Relaxed structures: F-43m BeTe(110) on P-4m2 Ga2AsP(100) [zincblende (110)]

1 cell of BeTe(110) on 1 of Ga2AsP(100), with [1-10] along [010]; the film is strained by −1.5% and −2.0% in the plane and +1.0% along its normal. The learned potential PET-MAD placed the film on the substrate, for up to three pairs of terminations. DFT then relaxed up to 6 Å on each side of the interface, with the rest of the substrate held and the rest of the film rigid, and the same atoms of each slab alone.

The interface (6 As, 10 Be, 12 Ga, 6 P and 10 Te atoms), relaxed in r2SCAN+rVV10:
44
Lattice="3.9122 0 0 0 5.5611 0 0 0 56" pbc="T T F"
As 0 0.17 7.006
Ga 1.956 4.547 7.742
Ga 0.007 1.435 9.128
P 1.962 2.784 9.275
As 0.004 0.038 11.168
Ga 1.96 4.15 11.226
Ga 0 1.439 13.153
P 1.956 2.781 13.153
As 0 0 15.109
Ga 1.956 4.122 15.109
Ga 0 1.439 17.066
P 1.956 2.781 17.066
As 0 0 19.022
Ga 1.956 4.122 19.022
Ga 0 1.439 20.978
P 1.956 2.781 20.978
As 0 0 22.934
Ga 1.956 4.122 22.934
Ga 3.908 1.434 24.885
P 1.951 2.778 24.887
As 3.904 5.548 26.829
Ga 1.948 4.112 26.851
Ga 3.902 1.487 28.722
P 1.947 2.804 28.83
Be 1.943 3.982 30.617
Te 3.901 5.408 30.801
Te 1.943 2.67 32.707
Be 3.899 1.26 32.767
Be 1.939 4.033 34.729
Te 3.896 5.442 34.751
Be 3.893 1.256 36.743
Te 1.937 2.669 36.742
Be 1.936 4.037 38.759
Te 3.893 5.45 38.758
Be 3.893 1.256 40.775
Te 1.937 2.669 40.774
Be 1.936 4.037 42.791
Te 3.893 5.45 42.79
Be 3.894 1.271 44.776
Te 1.938 2.683 44.808
Te 3.895 5.453 46.78
Be 1.938 4.028 46.879
Be 3.893 1.683 48.33
Te 1.938 2.8 48.993

The strained slab of F-43m BeTe(110) alone (10 Be and 10 Te atoms), relaxed in r2SCAN+rVV10:
20
Lattice="3.9122 0 0 0 5.5611 0 0 0 32" pbc="T T F"
Te 3.893 0.02 6.773
Be 1.936 4.463 7.437
Be 3.894 1.248 8.888
Te 1.938 2.674 8.985
Be 1.938 4.05 10.99
Te 3.896 5.463 10.957
Be 3.893 1.256 12.976
Te 1.937 2.669 12.975
Be 1.936 4.037 14.992
Te 3.893 5.45 14.991
Be 3.893 1.256 17.009
Te 1.937 2.669 17.008
Be 1.936 4.037 19.025
Te 3.893 5.45 19.024
Be 3.894 1.271 21.009
Te 1.938 2.683 21.041
Te 3.895 5.453 23.013
Be 1.938 4.028 23.112
Be 3.893 1.683 24.564
Te 1.938 2.8 25.227

The interface (6 As, 10 Be, 12 Ga, 6 P and 10 Te atoms), relaxed in r2SCAN+rVV10:
44
Lattice="3.9122 0 0 0 5.5611 0 0 0 56" pbc="T T F"
P 1.956 2.947 7.032
Ga 3.911 1.808 7.573
Ga 1.962 4.116 9.1
As 0.005 5.553 9.143
Ga 0.002 1.444 11.114
P 1.958 2.796 11.1
As 0 0 13.061
Ga 1.956 4.122 13.061
Ga 0 1.439 15.017
P 1.956 2.781 15.017
As 0 0 16.974
Ga 1.956 4.122 16.974
Ga 0 1.439 18.93
P 1.956 2.781 18.93
As 0 0 20.886
Ga 1.956 4.122 20.886
Ga 0 1.439 22.842
P 1.956 2.781 22.842
As 3.911 0.012 24.811
Ga 1.954 4.138 24.777
P 1.95 2.776 26.709
Ga 3.906 1.435 26.79
Ga 1.951 4.206 28.565
As 3.907 0.043 28.783
Be 3.904 1.232 30.648
Te 1.949 2.654 30.743
Be 1.946 4.067 32.721
Te 3.902 5.472 32.702
Be 3.898 1.279 34.712
Te 1.942 2.687 34.716
Be 1.941 4.059 36.717
Te 3.897 5.472 36.716
Be 3.897 1.278 38.734
Te 1.941 2.692 38.733
Be 1.941 4.059 40.75
Te 3.897 5.472 40.749
Be 3.897 1.278 42.766
Te 1.941 2.692 42.765
Be 1.942 4.074 44.75
Te 3.898 5.485 44.782
Te 1.943 2.695 46.754
Be 3.899 1.269 46.853
Be 1.941 4.485 48.305
Te 3.898 0.041 48.968
